Relaxed point defects in La3SbSe3 (Cc)

Each is one defect in a periodic cell, named by the atoms that it adds and removes. Nearby atoms may have rearranged, and its site needn't be the most stable one. Unless it was free, the lattice is the bulk crystal's, which may come from another functional.

One Se vacancy (La30Sb10Se29), relaxed in r2SCAN+rVV10:
69
Lattice="9.2465 -6.5726 -6.4875 -9.2465 -6.5726 6.4875 -13.8545 13.1453 -6.4667" pbc="T T T"
Se -5.297 6.57 -12.002
Se -7.63 6.589 -8.762
La -5.652 1.634 -8.137
La -10.377 8.22 -8.085
Se -12.216 3.287 -7.445
Se -2.967 3.271 -7.446
La 4.586 -2.445 -7.279
La -9.3 4.257 -7.293
Sb -1.599 -2.277 -6.503
Sb -6.232 4.275 -6.482
Se -13.19 7.564 -6.436
La -2.307 0.816 -5.699
La -11.553 0.854 -5.691
Se -5.486 0.027 -5.568
Se -9.963 6.6 -5.494
La 1.16 -1.595 -4.866
La -8.071 -1.631 -4.833
La -12.682 4.971 -4.849
Se -9.869 3.209 -4.315
Se -5.291 -3.251 -4.206
Se 3.946 -3.278 -4.229
Se -14.541 9.896 -4.212
La -2.36 -4.125 -4.038
La -16.211 2.426 -4.033
La -6.93 2.492 -3.966
La -11.583 9.043 -4.044
Sb 0.717 -4.296 -3.255
Se 2.995 -7.53 -3.227
Sb -8.513 -4.303 -3.235
Se -10.87 -0.981 -3.208
Se -1.634 -0.982 -3.217
Sb -13.139 2.278 -3.229
Sb -3.879 2.259 -3.238
Se -15.475 5.597 -3.187
Se -6.244 5.59 -3.198
Sb -17.776 8.775 -3.058
La -18.471 5.681 -2.481
La -9.226 5.723 -2.472
La 0.022 -7.396 -2.45
La -13.838 -0.825 -2.435
La -4.605 -0.831 -2.449
Se -3.013 -6.567 -2.29
Se -7.635 0.015 -2.284
Se -12.232 6.59 -2.281
La -5.749 -4.969 -1.611
La -10.366 1.599 -1.627
Se -2.982 -3.31 -0.957
Se -16.849 3.256 -0.953
Se -7.611 3.273 -0.955
La -9.287 -2.45 -0.775
La -0.04 -2.446 -0.793
La -13.93 4.146 -0.788
Sb -1.594 -8.838 -0.001
Se -8.584 -5.595 0.025
Sb -6.212 -2.278 0.007
Se -3.926 0.95 0.042
Se -13.188 0.978 0.04
Sb -20.052 4.357 0.009
La -2.307 -5.734 0.818
La -16.141 0.832 0.803
La -6.903 0.832 0.788
Se -5.331 -6.575 0.956
Se -9.948 -0.001 0.95
La -12.687 -1.606 1.625
La -3.456 -1.659 1.655
Se -9.908 -3.261 2.282
La -6.972 -4.131 2.464
Se -7.642 -6.565 4.192
La -10.372 -4.968 4.867
